Relaxed surfaces of MnH3AsO5 (P21)

Miller indices refer to the conventional cell with roughly a = 6.9 Å, b = 16.2 Å, c = 8.1 Å, beta = 95.9°. A slab's termination, or an adsorbate's site, needn't be the most stable one. Unless it was free, the lattice is the bulk crystal's, which may come from another functional.

A (121) slab (24 As, 72 H, 24 Mn and 120 O atoms), relaxed in r2SCAN+rVV10+U with the first 107 atoms held:
240
Lattice="11.0108 0 0 -1.5046 18.4857 0 0 0 28.82" pbc="T T F"
As 6.064 9.865 11.39
H 2.013 7.878 11.704
O 7.487 9.033 11.735
H -0.393 17.58 11.783
As 3.374 0.567 11.89
O 0.203 14.947 11.875
O 6.704 3.096 11.968
H 9.064 17.364 12.034
H 8.326 6.513 12.127
O 2.87 7.697 12.14
O 3.346 18.121 12.13
H 2.942 6.731 12.284
H -0.325 15.631 12.328
O 6.382 13.655 12.361
H 0.938 14.651 12.458
H 5.06 15.869 12.453
O -1.063 17.295 12.463
O 3.234 4.94 12.624
O 5.065 10.058 12.728
As 7.833 12.867 12.691
O -0.6 10.193 12.856
As 3.01 12.479 12.888
O 9.781 3.988 12.959
H 4.099 4.811 13.074
O 7.893 0.514 13.172
As 0.238 3.046 13.194
H 2.542 4.655 13.275
O 2.316 11.013 13.32
H 5.186 13.17 13.285
O 2.68 0.798 13.401
O 2.022 13.747 13.36
O 5.132 16.169 13.382
O 7.556 11.403 13.477
As 6.427 3.043 13.629
H 9.074 3.71 13.636
O 9.065 7.374 13.558
Mn 3.388 9.14 13.614
Mn 8.545 9.487 13.64
H 5.989 15.859 13.739
H 9.949 7.02 13.81
O 4.479 12.687 13.836
O 8.74 13.88 13.769
O 10.792 1.641 13.979
O 5.423 1.763 14.033
Mn 4.614 18.131 14.019
O 1.226 4.033 14.119
O 5.519 4.459 14.057
H 8.395 6.892 14.115
H 6.145 5.198 14.348
H 0.671 5.438 14.304
O 0.427 6.424 14.331
H 0.706 13.268 14.292
H 8.114 14.47 14.302
Mn -0.543 18.309 14.319
O 4.655 7.443 14.445
O 7.877 3.097 14.481
H -0.851 13.157 14.521
H 2.577 14.537 14.536
Mn 0.586 10.668 14.614
Mn 5.771 10.98 14.615
O 1.613 8.767 14.768
O 0.014 12.811 14.837
O 0.515 16.401 14.759
Mn 8.92 1.222 14.944
O 6.827 9.099 14.921
O 7.087 6.337 14.961
H 3.942 6.964 14.993
O 7.172 15.525 15.049
Mn 3.736 1.361 15.223
O 2.936 17.746 15.235
H 2.311 3.628 15.331
O 8.602 17.921 15.3
As 6.132 7.643 15.386
O 9.725 9.991 15.419
O 2.822 15 15.407
As 1.311 7.298 15.529
O 4.083 10.094 15.504
H -0.693 15.833 15.597
As 1.938 16.462 15.657
O 7.19 0.216 15.828
H 8.271 5.312 15.843
O 3.045 3.237 15.855
O 2.734 6.467 15.874
H 5.865 15.014 15.922
O 6.461 12.381 16.014
As 8.127 16.486 16.03
O 1.95 0.529 16.107
H 4.31 14.798 16.173
H 3.573 3.947 16.266
O 9.128 5.13 16.279
O 9.604 15.555 16.27
H 9.199 4.165 16.423
O 1.629 11.089 16.5
H 5.933 13.065 16.467
H 7.195 12.085 16.597
H 0.307 13.302 16.593
O 5.195 14.729 16.602
O 9.492 2.374 16.763
As 3.079 10.301 16.83
O 0.312 7.491 16.867
O 5.658 7.627 16.995
As 9.268 9.913 17.027
O 5.028 1.422 17.098
H 10.357 2.244 17.214
As 6.496 0.48 17.333
O 1.635 16.433 17.311
H 8.8 2.089 17.415
O 2.357 15.085 7.11
O 8.395 15.605 7.601
H -0.663 15.766 7.938
H 7.901 9.279 7.98
O 6.187 5.439 8.062
O -0.257 6.42 8.29
O 7.325 9.988 8.289
H 6.743 4.659 8.391
O 3.633 6.327 8.48
As 1.567 15.225 8.501
H 7.887 2.946 8.626
O 0.019 16.038 8.595
H -1.06 18.367 8.646
H 2.835 5.749 8.672
H 6.533 9.559 8.661
O 9.304 13.206 8.783
As 8.151 14.486 8.753
O 6.721 13.575 8.955
O 0.837 0.603 9.152
O 7.294 3.398 9.233
As 4.983 5.627 9.254
O 1.301 13.753 9.34
O 1.73 4.684 9.364
O 2.806 10.08 9.433
As 0.176 5.393 9.456
Mn 8.096 11.65 9.493
H 3.689 9.692 9.638
O 10.158 4.026 9.715
Mn 2.217 12.024 9.719
O 2.41 16.219 9.678
H 1.518 0.182 9.767
H 2.127 9.481 9.844
O 4.579 4.119 9.885
Mn -0.161 2.16 10.043
O 5.238 9.019 10.136
H 1.797 16.82 10.18
Mn 5.812 2.367 10.251
H 5.317 7.909 10.281
O 9.393 9.967 10.285
H 3.894 15.774 10.31
H 5.421 16.126 10.292
O 8.487 15.154 10.357
O 5.511 6.642 10.478
Mn 5.452 13.35 10.539
Mn -0.536 13.588 10.5
H 8.15 16.077 10.489
O 6.327 11.361 10.639
O 4.788 15.475 10.632
O 6.723 0.455 10.673
O 0.471 11.627 10.731
O 0.86 8.885 10.838
H 8.677 9.474 10.816
Mn 2.75 3.772 10.863
H 0.195 7.109 10.916
O 0.899 18.091 10.916
O 9.126 1.768 11.029
Mn 8.466 3.933 10.975
O 3.849 1.961 11.08
O 0.16 6.14 11.059
H 7.028 6.272 11.219
As -0.149 10.137 11.237
O 7.57 17.494 11.157
O 3.522 12.609 11.268
O 8.828 12.566 11.391
As 8.227 0.397 11.502
H 4.098 18.428 11.468
O 7.857 5.867 11.563
O 0.975 2.779 11.693
H 0.43 10.595 17.425
O 8.667 8.401 17.482
O 8.227 11.108 17.534
O 0.371 13.601 17.529
O 7.402 16.767 17.51
O 2.806 8.823 17.61
Mn 3.686 6.872 17.697
As 1.631 0.58 17.788
H 4.276 1.109 17.758
Mn 9.675 6.478 17.767
O 4.405 4.819 17.856
O 4.04 11.234 17.912
H 1.162 13.186 17.923
H 5.335 4.487 18.02
O 0.961 4.739 18.041
O -0.261 10.088 17.966
O 0.699 1.917 18.196
H 0.912 3.764 18.204
O 4.483 17.586 18.158
O 7.493 1.443 18.275
Mn -0.089 15.566 18.323
O -0.741 17.673 18.278
H 6.999 2.953 18.436
O 6.818 3.946 18.424
H 7.92 12.978 18.39
O 7.553 13.88 18.441
Mn 5.61 15.814 18.372
H 3.851 4.322 18.473
H 7.014 10.544 18.488
H 3.432 11.868 18.477
O 3.158 0.549 18.565
Mn 6.939 8.069 18.573
H 5.456 10.377 18.707
Mn 1.045 8.452 18.777
O 7.817 6.327 18.936
O 6.322 9.985 18.95
Mn 2.582 17.127 19.002
O 2.514 12.695 19.239
H 10.455 1.37 19.313
O 2.417 6.665 19.303
O 3.821 15.192 19.254
Mn 8.457 17.324 19.273
H 8.883 1.185 19.418
O -0.159 6.835 19.432
O 9.231 4.106 19.509
As 1.07 5.627 19.568
As 7.638 4.814 19.711
O 9.736 0.851 19.762
O 9.396 15.393 19.807
H 1.806 11.032 19.893
As 7.901 14.595 20.038
O 6.877 15.969 19.988
O 1.634 10.095 20.129
As 3.405 13.811 20.118
O 1.177 16.061 20.053
H 9.807 4.196 20.296
O 4.773 12.898 20.618
H 0.547 16.51 20.626
O 0.914 4.626 20.831
H 2.136 9.934 20.933
H 5.585 13.347 20.953
H 1.905 14.998 21.125
O 6.943 4.79 21.158
O 7.548 13.522 21.205
O 2.532 14.306 21.501

A (110) slab (16 As, 48 H, 16 Mn and 80 O atoms, net moment 3.4 μB), relaxed in r2SCAN+rVV10+U with the first 59 atoms held:
160
Lattice="7.9296 0 0 0.7597 17.1049 0 0 0 26.6679" pbc="T T F"
O 2.086 8.62 11.025
H 2.872 12.156 11.331
O 5.293 8.227 11.418
As 3.523 15.773 11.615
O 3.651 2.625 11.75
H 7.8 3.663 11.724
H 5.385 4.751 11.72
O 1.95 15.173 11.68
O 0.85 3.586 11.76
H 1.252 4.476 11.769
O 4.886 5.63 11.835
O 7.499 6.568 11.804
Mn 3.786 9.741 11.783
Mn 8.198 16.623 11.826
O 5.741 0.875 12.128
H 3.247 5.717 12.217
As 7.03 10.484 12.221
O 2.758 11.676 12.191
As 5.926 6.933 12.284
H 1.798 11.724 12.403
O 2.302 5.782 12.492
O 7.981 11.898 12.551
O 0.994 0.817 12.71
H 3.537 2.338 12.72
O 5.458 10.804 12.73
Mn 1.251 7.67 12.756
O 7.695 9.205 13.092
H 1.618 14.526 13.078
O 4.156 16.034 13.15
H 7.574 12.42 13.316
H 2.221 5.285 13.352
O 2.948 8.822 13.534
H 3.746 12.596 13.451
O 7.363 16.018 13.706
O 5.774 7.165 13.941
Mn 4.903 0.235 13.999
H 5.153 13.094 13.987
O 1.496 14.237 14.048
O 3.232 1.654 14.12
As 1.66 1.063 14.238
H 5.153 10.258 14.19
O 4.19 13.1 14.163
O 6.879 13.352 14.415
As 7.834 14.707 14.641
O 4.499 4.272 14.803
O 1.81 4.628 14.812
O 0.69 7.166 14.799
H 1.115 3.19 14.891
H 4.943 3.408 14.926
H 3.536 4.14 14.919
Mn 3.479 14.968 14.89
H 6.891 2.048 15.013
O 0.709 2.275 15.037
O 5.931 1.861 15.124
Mn 7.017 8.622 15.057
As 3.452 8.99 15.121
O 5.039 9.75 15.065
O 2.253 16.803 15.196
O 5.084 16.163 15.75
H 5.188 16.891 6.409
O 4.628 0.208 7.248
O 3.699 11.39 7.248
H 6.303 16.915 7.639
O 7.381 1.919 7.675
H 2.838 8.504 7.722
As 2.511 3.623 7.864
O 2.181 17.05 7.901
O 4.189 4.051 7.966
O 6.636 9.88 8.034
Mn 5.806 2.976 8.136
O 7.437 16.417 8.268
H 1.882 5.836 8.383
O 2.532 7.863 8.386
As 7.874 0.498 8.455
H 5.808 13.162 8.493
O 5.374 6.887 8.641
Mn 3.186 0.574 8.68
H 6.002 6.134 8.702
H 4.496 6.486 8.667
O 1.715 4.987 8.821
O 1.3 10.216 8.797
Mn 7.511 11.185 8.779
As 4.068 11.568 8.804
H 7.929 4.731 8.912
O 5.798 12.308 8.949
O 6.943 4.648 9.009
O 2.281 2.435 9.137
O 0.572 12.854 9.313
Mn 5.871 8.803 9.436
H 1.562 12.839 9.428
O 7.997 7.671 9.474
As 1.463 8.711 9.478
O 5.037 1.696 9.555
H 7.259 15.614 9.568
O 4.289 10.164 9.75
O 3.212 12.676 9.758
H 8.124 13.61 9.818
H 6.776 4.37 9.944
O 0.051 0.807 10.157
H 7.885 7.194 10.368
H 4 13.852 10.398
O 7.244 15.11 10.459
O 7.197 10.184 10.596
H 6.307 14.901 10.646
O 2.927 0.054 10.681
Mn 1.669 1.842 10.947
O 4.537 14.58 10.866
As 5.23 2.133 11.16
O 6.169 3.52 11.305
As 0.833 5.706 15.644
Mn 5.292 5.981 15.613
O 3.623 7.482 15.854
O 7.246 4.997 15.962
H 0.806 10.481 15.961
H 6.298 12.887 15.983
H 5.805 1.519 16.059
O 2.504 9.992 16.077
O 7.787 10.296 16.123
O 8.074 15.099 16.244
H 7.307 11.088 16.431
O 6.333 7.525 16.763
H 3.2 11.713 16.889
O 6.245 12.634 16.94
O 2.954 14.659 16.88
O 3.073 2.901 17.235
H 5.29 12.523 17.164
O 1.4 5.976 17.256
H 2.114 9.183 17.324
Mn 1.906 16.26 17.267
As 5.139 16.669 17.375
O 5.457 0.874 17.461
H 3.053 1.935 17.481
O 4.088 5.372 17.486
O 3.569 12.264 17.605
H 7.067 0.462 17.698
H 1.449 3.03 17.739
O 2.851 0.168 17.812
Mn 2.991 6.895 17.751
O 0.109 0.526 17.861
H 5.455 2.264 17.991
Mn 7.226 4.455 18.013
H 1.278 11.573 18.022
O 1.029 12.508 18.033
Mn 7.285 14.292 17.991
H 0.382 1.949 18.142
O 1.907 8.542 18.1
O 5.511 3.266 18.245
H 0.941 8.446 18.155
As 2.461 13.588 18.157
O 0.619 2.948 18.258
As 6.01 7.429 18.403
O 5.68 15.426 18.363
As 3.852 3.917 18.486
O 1.294 14.872 18.632
O 4.384 7.764 18.735
O 6.96 8.767 19.027
O 6.585 6.042 19.115
O 3.312 13.578 19.669
H 6.964 8.751 19.993
H 2.993 14.352 20.155

A (101) slab (24 As, 72 H, 24 Mn and 120 O atoms), relaxed in r2SCAN+rVV10+U:
240
Lattice="11.0108 0 0 0 15.7113 0 0 0 32.5648" pbc="T T F"
H 9.711 4.747 7.547
O 6.462 8.978 7.557
O 9.552 5.669 7.773
H 5.536 9.174 7.761
H 6.943 9.791 7.758
H 8.827 5.66 8.478
O 0.602 13.129 8.492
H 1.021 12.322 8.825
H 10.682 13.042 8.754
Mn 0.019 6.622 8.957
O 3.77 2.508 9.226
Mn 6.828 7.706 9.315
H 4.621 2.945 9.376
O 10.239 8.309 9.539
O 7.895 6.067 9.682
O 1.915 6.402 9.654
O 4.901 8.03 9.682
H 3.176 3.009 9.832
Mn 4.001 0.488 10.07
O 3.423 14.219 10.101
O 7.788 9.286 10.217
Mn 1.115 14.483 10.163
O 10.966 4.884 10.291
O 6.029 15.665 10.318
O 10.169 14.272 10.585
O 6.74 3.892 10.729
O 1.906 0.606 10.792
As 9.33 8.9 10.808
H 10.213 4.781 10.967
As 1.519 5.439 10.969
O 3.378 9.911 11.017
H 7.093 3.057 11.223
O 2.439 4.075 11.229
As 7.593 5.294 11.183
As 4.395 8.599 11.168
O 1.724 12.601 11.153
H 6.527 9.489 11.305
O 10.102 10.332 11.333
H 4.025 11.121 11.35
H 9.397 11.103 11.471
As 3.247 13.257 11.491
O 4.448 12.055 11.621
O 8.534 12.255 11.555
O 4.8 1.724 11.662
As 6.276 0.724 11.778
O 7.545 1.786 11.869
H 1.229 3.159 11.93
As 9.536 13.535 11.943
O 9.023 4.906 11.963
O 5.85 9.215 11.987
H 2.073 9.934 12.012
O 6.589 6.333 12.065
O 9.163 7.841 12.109
O 3.77 7.429 12.198
H 0.586 12.552 12.156
O 0.589 2.491 12.305
As 1.523 1.053 12.393
H 4.141 1.693 12.419
O 1.054 6.273 12.355
H 0.536 9.956 12.369
H 3.607 3.919 12.545
H 7.292 12.24 12.548
O 1.42 9.764 12.745
H 5.75 12.207 12.847
O 10.879 12.803 12.834
O 3.167 14.136 12.925
O 8.794 14.577 13.03
H 8.526 2.056 13.099
O 4.365 4.076 13.144
O 0.552 15.589 13.086
O 5.991 15.498 13.15
O 2.898 1.375 13.286
Mn 10.115 6.257 13.313
Mn 7.335 8.03 13.318
O 6.616 12.296 13.292
Mn 4.932 6.056 13.444
Mn 2.095 7.786 13.548
H 9.814 2.82 13.623
H 4.438 3.349 13.789
O 7.983 9.957 13.838
O 9.178 2.121 13.85
H 7.398 10.735 13.927
H 1.834 11.077 14.022
Mn 1.315 13.836 14.212
Mn 4.152 15.603 14.248
Mn 9.872 0.205 14.34
O 10.609 4.478 14.424
Mn 7.153 14.134 14.359
O 8.351 6.575 14.549
O 5.632 7.801 14.543
H 8.705 10.009 14.506
O 0.218 7.664 14.551
O 1.937 11.853 14.609
O 3.163 6.281 14.68
H 0.479 4.279 14.808
O 3.162 9.144 14.902
O 6.182 4.972 15.043
O 4.794 1.904 15.061
H 9.934 4.309 15.129
H 2.768 11.768 15.119
O 10.628 14.155 15.439
H 5.637 2.031 15.55
O 5.327 14.333 15.471
O 2.4 15.177 15.487
O 8.121 15.69 15.547
O 1.999 4.027 15.569
As 4.628 8.666 15.576
H 4.077 2.023 15.73
As 7.662 5.607 15.74
O 8.206 12.759 15.745
H 5.473 4.859 15.77
O 9.786 9.736 15.768
O 0.257 1.219 15.877
O 5.514 10.116 15.933
As 10.785 8.412 15.984
H 1.949 9.202 15.966
H 2.211 3.201 16.11
O 8.597 4.281 16.134
As 2.88 5.42 16.095
H 4.877 10.859 16.184
H 7.638 3.003 16.381
O 3.918 12.137 16.43
H 10.304 11.057 16.455
As 9.636 13.276 16.47
As 1.731 0.557 16.581
H 10.567 1.346 16.599
O 7.001 2.261 16.632
O 1.247 9.075 16.687
O 2.729 1.88 16.797
O 4.31 4.903 16.82
H 8.438 9.878 16.835
H 7.042 12.714 16.795
As 4.853 13.462 16.825
As 7.887 0.81 16.989
O 4.395 7.834 17.018
H 6.878 9.886 17.015
O 10.516 11.883 16.996
O 1.887 6.3 17.126
O 7.188 6.478 17.094
O 10.115 7.322 17.078
H 9.747 3.912 17.446
H 2.582 12.165 17.436
O 7.721 9.759 17.504
O 6.333 12.828 17.522
O 9.353 1.288 17.662
H 1.025 12.135 17.757
O 9.353 14.137 17.885
O 10.578 3.997 17.956
O 4.164 14.431 18.015
O 1.287 15.519 18.014
O 6.884 15.656 18.021
H 3.81 2.153 18.058
O 1.906 12.333 18.141
Mn 5.363 6.279 18.206
Mn 2.644 8.06 18.224
Mn 8.363 7.747 18.316
Mn 0.19 5.98 18.353
H 10.682 3.221 18.543
H 5.118 2.879 18.638
O 4.533 2.102 18.727
O 3.338 9.977 18.714
H 8.077 11.204 18.776
H 2.701 10.675 18.942
Mn 10.42 15.642 19.016
Mn 7.583 13.911 19.121
Mn 5.181 0.174 19.247
O 5.9 4.44 19.273
O 9.617 9.231 19.279
Mn 2.4 14.112 19.251
O 6.524 7.642 19.414
O 8.15 11.931 19.42
O 3.721 6.721 19.535
O 0.952 7.733 19.479
H 3.989 9.912 19.466
O 9.348 6.28 19.64
H 6.765 4.351 19.718
O 1.636 4.948 19.731
O 0.084 1.908 19.82
H 5.224 4.384 20.017
H 8.909 11.774 20.02
H 8.375 9.549 20.146
H 0.968 2.101 20.195
As 10.993 8.909 20.172
O 0.451 14.129 20.209
O 0.916 10.347 20.259
H 0.918 4.696 20.409
O 8.745 15.285 20.366
O 5.927 14.189 20.5
O 3.353 15.696 20.455
O 6.665 1.36 20.578
H 10.443 2.078 20.553
As 2.98 5.679 20.622
H 0.276 11.014 20.634
O 3.492 12.761 20.602
O 4.971 9.642 20.696
As 6.239 8.58 20.786
O 8.067 4.2 20.944
O 7.715 9.579 20.903
O 3.981 4.399 21.01
H 3.119 3.248 21.094
As 9.268 5.401 21.074
O 2.414 2.476 21.232
H 8.49 3.265 21.214
H 5.988 1.633 21.259
H 5.422 10.913 21.341
O 10.076 11.931 21.335
As 8.121 0.744 21.397
O 10.792 4.745 21.412
As 4.922 13.15 21.382
O 9.137 2.056 21.548
H 2.303 12.636 21.598
As 10.996 13.294 21.596
As 3.185 1.044 21.757
O 10.609 8.462 21.773
O 5.775 11.747 21.836
O 2.346 6.417 21.98
O 6.486 7.809 22.247
O 4.727 1.43 22.348
O 1.55 12.739 22.274
Mn 0.39 6.627 22.402
O 9.093 6.364 22.464
Mn 8.514 8.343 22.495
H 9.339 10.864 22.733
O 7.614 0.174 22.883
O 4.621 13.922 22.883
O 10.6 14.258 22.911
O 2.277 0.453 23.025
H 7.894 10.801 23.189
Mn 5.687 15.562 23.25
O 8.746 10.364 23.339
Mn 1.486 14.478 23.608
H 0.483 4.466 23.739
H 1.833 5.186 23.811
O 0.903 5.273 24.073
H 3.688 13.516 24.086
H 6.98 1.318 24.804
H 5.572 1.936 24.807
O 2.963 13.524 24.792
O 6.053 1.122 25.008
H 2.804 12.602 25.018

A (001) slab with CO added as an adsorbate (8 As, 1 C, 24 H, 8 Mn and 41 O atoms, net moment 3.8 μB), relaxed in r2SCAN with the first 40 atoms held:
82
Lattice="6.8053 0 0 0 15.7113 0 0 0 21.3456" pbc="T T F"
O 3.352 14.12 5.747
O 3.82 4.249 5.77
H 2.431 13.779 5.819
As 6.493 9.894 5.87
H 4.937 3.455 6.071
H 3.011 3.784 6.088
O 4.987 9.069 6.112
O 0.595 13.47 6.147
H 0.939 2.611 6.27
H 3.982 5.019 6.353
Mn 3.054 9.328 6.424
O 5.758 2.881 6.458
O 5.571 15.657 6.459
O 1.783 2.708 6.738
H 6.628 12.066 6.744
O 0.992 8.981 6.774
Mn 3.624 15.484 6.813
As 0.118 14.768 7.034
O 6.177 11.254 7.107
O 1.605 0.051 7.189
O 3.391 11.168 7.304
H 4.353 11.371 7.262
O 4.922 5.857 7.693
O 3.095 7.967 7.93
O 3.88 1.469 7.987
As 5.324 2.334 7.996
H 3.078 11.324 8.221
Mn 1.828 1.759 8.324
H 4.936 4.562 8.495
H 1.433 4.511 8.558
As 4.424 7.183 8.586
Mn 1.05 7.819 8.551
O 6.387 14.323 8.594
H 4.803 14.25 8.719
O 3.794 14.369 8.72
O 6.553 1.486 8.775
O 5.729 8.197 8.89
H 6.125 11.685 8.862
O 5.104 3.708 9.018
O 1.817 3.753 9.041
O 5.801 11.378 9.737
O 2.014 0.466 9.813
H 1.59 3.869 9.979
H 2.784 6.344 9.996
O 1.154 6.362 9.975
O 2.776 11.44 9.999
O 3.788 6.468 10.081
O 1.142 9.283 10.178
Mn 6.743 15.647 10.174
As 3.215 15.034 10.273
H 6.155 11.951 10.424
H 2.679 12.391 10.438
Mn 5.889 9.427 10.58
O 4.729 15.595 10.847
As 2.416 10.061 10.935
O 3.815 9.09 10.977
O 2.562 13.716 11.046
As 0.684 6.601 11.618
O 4.425 2.831 11.7
O 6.047 7.647 11.654
H 3.468 3.074 11.787
H 4.961 3.622 11.848
O 1.731 2.966 11.887
O 6.796 0.794 12.049
Mn 4.008 7.331 12.003
O 5.95 10.469 12.112
H 1.208 3.749 12.197
O 0.205 5.192 12.333
O 2.049 7.375 12.3
O 2.849 0.621 12.369
Mn 4.783 1.004 12.452
O 1.982 10.53 12.511
H 3.7 12.826 12.459
H 6.77 10.368 12.617
H 4.7 11.619 12.728
H 2.736 11.167 12.848
H 5.276 5.63 12.895
O 4.32 5.856 12.933
As 1.418 1.492 12.951
O 3.893 12.078 13.051
C 4.915 1.564 14.176
O 4.962 1.892 15.273

A (001) slab (8 As, 24 H, 8 Mn and 40 O atoms), relaxed in HSE06+D4 with the first 40 atoms held:
80
Lattice="6.8053 0 0 0 15.7113 0 0 0 21.3456" pbc="T T F"
O 3.352 14.12 5.747
O 3.82 4.249 5.77
H 2.431 13.779 5.819
As 6.493 9.894 5.87
H 4.937 3.455 6.071
H 3.011 3.784 6.088
O 4.987 9.069 6.112
O 0.595 13.47 6.147
H 0.939 2.611 6.27
H 3.982 5.019 6.353
Mn 3.054 9.328 6.424
O 5.758 2.881 6.458
O 5.571 15.657 6.459
O 1.783 2.708 6.738
H 6.628 12.066 6.744
O 0.992 8.981 6.774
Mn 3.624 15.484 6.813
As 0.118 14.768 7.034
O 6.177 11.254 7.107
O 1.605 0.051 7.189
O 3.391 11.168 7.304
H 4.353 11.371 7.262
O 4.922 5.857 7.693
O 3.095 7.967 7.93
O 3.88 1.469 7.987
As 5.324 2.334 7.996
H 3.078 11.324 8.221
Mn 1.828 1.759 8.324
H 4.936 4.562 8.495
H 1.433 4.511 8.558
As 4.424 7.183 8.586
Mn 1.05 7.819 8.551
O 6.387 14.323 8.594
H 4.803 14.25 8.719
O 3.794 14.369 8.72
O 6.553 1.486 8.775
O 5.729 8.197 8.89
H 6.125 11.685 8.862
O 5.104 3.708 9.018
O 1.817 3.753 9.041
O 5.774 11.36 9.718
O 2.04 0.507 9.831
H 1.576 3.804 9.996
O 1.161 6.421 10.032
H 2.804 6.379 10.029
O 2.747 11.524 9.965
O 3.804 6.508 10.098
O 1.143 9.365 10.091
As 3.2 15.033 10.219
Mn 6.723 15.689 10.255
H 6.073 11.932 10.428
H 2.614 12.453 10.414
Mn 5.891 9.468 10.525
H 4.605 3.615 10.728
O 3.788 9.183 10.903
As 2.393 10.132 10.869
O 4.638 15.603 10.857
O 2.481 13.788 11.031
O 4.276 3.316 11.592
H 3.306 3.473 11.624
As 0.68 6.771 11.639
O 6.04 7.816 11.594
O 1.55 3.307 11.698
O 6.734 1.062 12.027
H 1.042 4.091 12.036
Mn 3.977 7.497 11.996
O 5.945 10.5 12.033
Mn 4.662 1.386 12.301
O 2.021 7.597 12.273
O 0.167 5.448 12.45
O 1.943 10.593 12.438
H 6.755 10.379 12.545
H 3.67 12.909 12.474
O 2.701 1.058 12.598
H 4.668 11.7 12.708
H 2.675 11.22 12.796
As 1.248 1.922 12.913
H 5.175 5.773 12.935
O 3.856 12.136 13.028
O 4.282 6.156 13.067

A (001) slab with CO added as an adsorbate (8 As, 1 C, 24 H, 8 Mn and 41 O atoms, net moment 2 μB), relaxed in HSE06+D4 with the first 40 atoms held:
82
Lattice="6.8053 0 0 0 15.7113 0 0 0 21.3456" pbc="T T F"
O 3.352 14.12 5.747
O 3.82 4.249 5.77
H 2.431 13.779 5.819
As 6.493 9.894 5.87
H 4.937 3.455 6.071
H 3.011 3.784 6.088
O 4.987 9.069 6.112
O 0.595 13.47 6.147
H 0.939 2.611 6.27
H 3.982 5.019 6.353
Mn 3.054 9.328 6.424
O 5.758 2.881 6.458
O 5.571 15.657 6.459
O 1.783 2.708 6.738
H 6.628 12.066 6.744
O 0.992 8.981 6.774
Mn 3.624 15.484 6.813
As 0.118 14.768 7.034
O 6.177 11.254 7.107
O 1.605 0.051 7.189
O 3.391 11.168 7.304
H 4.353 11.371 7.262
O 4.922 5.857 7.693
O 3.095 7.967 7.93
O 3.88 1.469 7.987
As 5.324 2.334 7.996
H 3.078 11.324 8.221
Mn 1.828 1.759 8.324
H 4.936 4.562 8.495
H 1.433 4.511 8.558
As 4.424 7.183 8.586
Mn 1.05 7.819 8.551
O 6.387 14.323 8.594
H 4.803 14.25 8.719
O 3.794 14.369 8.72
O 6.553 1.486 8.775
O 5.729 8.197 8.89
H 6.125 11.685 8.862
O 5.104 3.708 9.018
O 1.817 3.753 9.041
O 5.805 11.343 9.725
O 2.024 0.48 9.783
H 1.571 3.82 9.982
O 1.178 6.39 10
H 2.797 6.365 10.011
O 2.776 11.485 9.976
O 3.8 6.49 10.083
O 1.159 9.333 10.12
As 3.206 15.057 10.249
Mn 6.744 15.633 10.19
H 6.114 11.913 10.432
H 2.665 12.428 10.413
Mn 5.905 9.429 10.537
H 4.689 3.406 10.714
O 4.685 15.644 10.828
O 3.809 9.138 10.928
As 2.419 10.098 10.885
O 2.553 13.754 11.031
O 4.353 3.034 11.546
H 3.393 3.214 11.59
As 0.697 6.687 11.621
O 6.061 7.739 11.594
O 1.601 3.067 11.752
O 6.767 0.852 12.024
Mn 3.997 7.419 11.99
O 5.966 10.45 12.044
H 1.1 3.844 12.103
O 2.77 0.723 12.338
O 2.038 7.504 12.273
Mn 4.741 1.102 12.378
O 0.201 5.328 12.382
H 3.655 12.888 12.423
H 6.782 10.335 12.547
O 1.971 10.558 12.456
H 4.677 11.708 12.7
H 2.694 11.196 12.807
As 1.361 1.616 12.87
H 5.203 5.662 12.864
O 4.305 6.032 13.005
O 3.865 12.145 13.012
C 4.842 1.899 14.128
O 4.863 2.386 15.147
